Relaxed point defects in Zr6C5 (C2/m)

Each is one defect in a periodic cell, named by the atoms that it adds and removes. Nearby atoms may have rearranged, and its site needn't be the most stable one. Unless it was free, the lattice is the bulk crystal's, which may come from another functional.

Ni in place of one C atom (C24NiZr30), relaxed in r2SCAN:
55
Lattice="-7.7243 0 5.4513 -6.7404 -5.0006 -5.4518 -13.4807 -20.0025 -10.9036" pbc="T T T"
Zr -19.199 -23.25 -15.09
Ni -21.186 -23.382 -13.628
C -18.3 -21.661 -13.63
Zr -23.172 -23.25 -12.166
Zr -20.137 -21.658 -12.169
Zr -17.416 -19.996 -12.216
C -25.048 -23.299 -10.902
C -22.156 -21.672 -10.878
C -19.255 -20.001 -10.892
C -16.38 -18.314 -10.926
Zr -21.109 -19.99 -9.592
Zr -18.331 -18.263 -9.555
Zr -15.494 -16.658 -9.635
Zr -12.426 -14.998 -9.605
Zr -24.12 -21.713 -9.543
C -20.224 -18.338 -8.174
C -17.331 -16.66 -8.174
C -11.554 -13.329 -8.179
Zr -22.113 -18.255 -6.797
Zr -19.235 -16.712 -6.81
Zr -13.444 -13.271 -6.793
Zr -10.554 -11.75 -6.808
Zr -16.465 -14.999 -6.748
C -21.202 -20.013 -5.482
C -21.199 -16.671 -5.475
C -18.308 -14.983 -5.451
C -9.636 -10 -5.46
C -15.412 -13.321 -5.445
C -12.526 -11.689 -5.431
Zr -17.399 -13.256 -4.118
Zr -14.509 -11.753 -4.097
Zr -11.475 -9.994 -4.136
Zr -8.707 -8.27 -4.108
Zr -5.832 -6.73 -4.106
C -16.391 -11.667 -2.725
C -10.596 -8.328 -2.722
C -7.705 -6.674 -2.724
Zr -15.506 -9.989 -1.31
Zr -12.476 -8.255 -1.332
Zr -9.578 -6.73 -1.342
Zr -3.82 -3.261 -1.345
Zr -6.778 -5.086 -1.197
C -14.463 -8.32 -0.005
C -11.567 -6.676 0.001
C -8.673 -5.011 0.032
C -5.771 -3.312 0.025
C -2.884 -1.687 -0.018
Zr -1.891 -0.085 1.2
Zr -10.517 -5.006 1.311
Zr -7.762 -3.253 1.348
Zr -4.856 -1.748 1.359
C -9.651 -3.336 2.725
C -6.743 -1.666 2.727
Zr -8.625 -1.751 4.1
Zr -5.877 -0.005 4.143
